Relaxed surfaces of AgPt2 (P-3m1)

Miller indices refer to the conventional cell with roughly a = 2.8 Å, c = 6.9 Å. A slab's termination, or an adsorbate's site, needn't be the most stable one. Unless it was free, the lattice is the bulk crystal's, which may come from another functional.

A (0001) slab (2 Ag and 4 Pt atoms), relaxed in r2SCAN:
6
Lattice="2.7694 0 0 -1.3847 2.3984 0 0 0 26.2779" pbc="T T F"
Pt 1.385 0.799 7.204
Ag 0 0 9.571
Pt 0 1.599 11.961
Pt 1.385 0.799 14.317
Ag 0 0 16.707
Pt 0 1.599 19.074

A (0001) slab with S added as an adsorbate (8 Ag, 16 Pt and 1 S atoms), relaxed in r2SCAN with the first 16 atoms held:
25
Lattice="5.5388 0 0 -2.7694 4.7967 0 0 0 26.2779" pbc="T T F"
Pt 1.385 0.799 5.954
Pt 4.154 0.799 5.954
Pt 0 3.198 5.954
Pt 2.769 3.198 5.954
Ag 0 0 8.321
Ag 2.769 0 8.321
Ag -1.385 2.398 8.321
Ag 1.385 2.398 8.321
Pt 0 1.599 10.711
Pt 2.769 1.599 10.711
Pt -1.385 3.997 10.711
Pt 1.385 3.997 10.711
Pt 1.385 0.799 13.067
Pt 4.154 0.799 13.067
Pt 0 3.198 13.067
Pt 2.769 3.198 13.067
Ag 1.385 2.398 15.438
Ag 0 0 15.46
Ag 2.769 0 15.46
Ag -1.385 2.398 15.46
Pt -1.385 3.997 17.829
Pt 0.08 1.645 17.884
Pt 2.689 1.645 17.883
Pt 1.385 3.905 17.883
S 4.154 0.799 19.364

A (0001) slab with S added as an adsorbate (8 Ag, 16 Pt and 1 S atoms), relaxed in r2SCAN with the first 16 atoms held:
25
Lattice="5.5388 0 0 -2.7694 4.7967 0 0 0 26.2779" pbc="T T F"
Pt 1.385 0.799 5.954
Pt 4.154 0.799 5.954
Pt 0 3.198 5.954
Pt 2.769 3.198 5.954
Ag 0 0 8.321
Ag 2.769 0 8.321
Ag -1.385 2.398 8.321
Ag 1.385 2.398 8.321
Pt 0 1.599 10.711
Pt 2.769 1.599 10.711
Pt -1.385 3.997 10.711
Pt 1.385 3.997 10.711
Pt 1.385 0.799 13.067
Pt 4.154 0.799 13.067
Pt 0 3.198 13.067
Pt 2.769 3.198 13.067
Ag -1.379 2.401 15.445
Ag 1.379 2.401 15.445
Ag 0 4.791 15.445
Ag 0 0 15.47
Pt 2.769 1.599 17.821
Pt 0 1.686 17.904
Pt -1.309 3.954 17.904
Pt 1.309 3.954 17.904
S 0 0 19.386
